Relaxed crystal structures

Ba3IrIn (P21/c), relaxed in r2SCAN+rVV10:
{"group": "P2_1/c", "cell": {"a": 10.984, "b": 6.12, "c": 11.377, "beta": 100.64}, "sites": [["Ba", "4e", 0.0255, 0.0868, 0.155], ["Ba", "4e", 0.2552, 0.005, 0.4487], ["Ba", "4e", 0.4011, 0.5224, 0.6422], ["Ir", "4e", 0.0693, 0.5801, 0.0905], ["In", "4e", 0.2734, 0.5054, 0.2647]]}

Ba3In2Sn3 (Cmcm), relaxed in r2SCAN+rVV10:
{"group": "Cmcm", "cell": {"a": 5.003, "b": 13.063, "c": 16.791}, "sites": [["Ba", "4c", 0, 0.1554, 0.25], ["Ba", "8f", 0, 0.4326, 0.106], ["In", "8f", 0, 0.2619, 0.5982], ["Sn", "4c", 0, 0.8637, 0.25], ["Sn", "8f", 0, 0.1313, 0.0467]]}

Ba3In2Sn3 (Cmcm), relaxed in r2SCAN+rVV10:
{"group": "Cmcm", "cell": {"a": 11.257, "b": 9.068, "c": 11.104}, "sites": [["Ba", "4c", 0, 0.6482, 0.25], ["Ba", "8e", 0.21, 0, 0], ["Sn", "4c", 0, 0.0426, 0.25], ["In", "8f", 0, 0.302, 0.4259], ["Sn", "8g", 0.197, 0.2736, 0.25]]}

Ba3In2Sn3 (Cmcm), relaxed in PBEsol:
{"group": "Cmcm", "cell": {"a": 11.122, "b": 8.967, "c": 10.959}, "sites": [["Ba", "4c", 0, 0.6444, 0.25], ["Ba", "8e", 0.2108, 0, 0], ["Sn", "4c", 0, 0.0364, 0.25], ["In", "8f", 0, 0.302, 0.4269], ["Sn", "8g", 0.2002, 0.2715, 0.25]]}

Ba6AgIn3 (P21/m), relaxed in r2SCAN+rVV10:
{"group": "P2_1/m", "cell": {"a": 10.325, "b": 5.862, "c": 13.869, "beta": 112.26}, "sites": [["Ba", "2e", 0.0247, 0.25, 0.4227], ["Ba", "2e", 0.2552, 0.25, 0.9936], ["Ba", "2e", 0.3606, 0.25, 0.3561], ["Ba", "2e", 0.3808, 0.25, 0.6414], ["Ba", "2e", 0.6623, 0.25, 0.1756], ["Ba", "2e", 0.8313, 0.25, 0.8492], ["Ag", "2e", 0.5384, 0.25, 0.9053], ["In", "2e", 0.0617, 0.25, 0.7174], ["In", "2e", 0.7384, 0.25, 0.5328], ["In", "2e", 0.9865, 0.25, 0.1472]]}

NaBa3In (Cmcm), relaxed in r2SCAN+rVV10:
{"group": "Cmcm", "cell": {"a": 6.136, "b": 24.402, "c": 6.134}, "sites": [["Na", "4c", 0, 0.1646, 0.25], ["Ba", "4c", 0, 0.5746, 0.25], ["Ba", "4c", 0, 0.75, 0.25], ["Ba", "4c", 0, 0.9258, 0.25], ["In", "4c", 0, 0.3386, 0.25]]}

BaInPb (P63/mmc), relaxed in r2SCAN+rVV10:
{"group": "P6_3/mmc", "cell": {"a": 5.016, "c": 19.288}, "sites": [["Ba", "2a", 0, 0, 0], ["Ba", "2b", 0, 0, 0.25], ["In", "4f", "1/3", "2/3", 0.1574], ["Pb", "4f", "1/3", "2/3", 0.6089]]}

Ba3Zn2In3 (Cmcm), relaxed in r2SCAN+rVV10:
{"group": "Cmcm", "cell": {"a": 4.551, "b": 12.704, "c": 17.63}, "sites": [["Ba", "4c", 0, 0.1633, 0.25], ["Ba", "8f", 0, 0.4605, 0.1039], ["Zn", "8f", 0, 0.2457, 0.6128], ["In", "4c", 0, 0.8729, 0.25], ["In", "8f", 0, 0.1775, 0.0354]]}

Ba6AgIn3 (Amm2), relaxed in r2SCAN+rVV10:
{"group": "Amm2", "cell": {"a": 5.466, "b": 12.669, "c": 12.27}, "sites": [["Ba", "4d", 0, 0.2414, 0.25], ["Ba", "4e", 0.5, 0.1679, -0.003], ["Ba", "2b", 0.5, 0, 0.3393], ["Ba", "2b", 0.5, 0, 0.6723], ["Ag", "2a", 0, 0, 0.1098], ["In", "2a", 0, 0, 0.8809], ["In", "4d", 0, 0.3853, 0.0038]]}
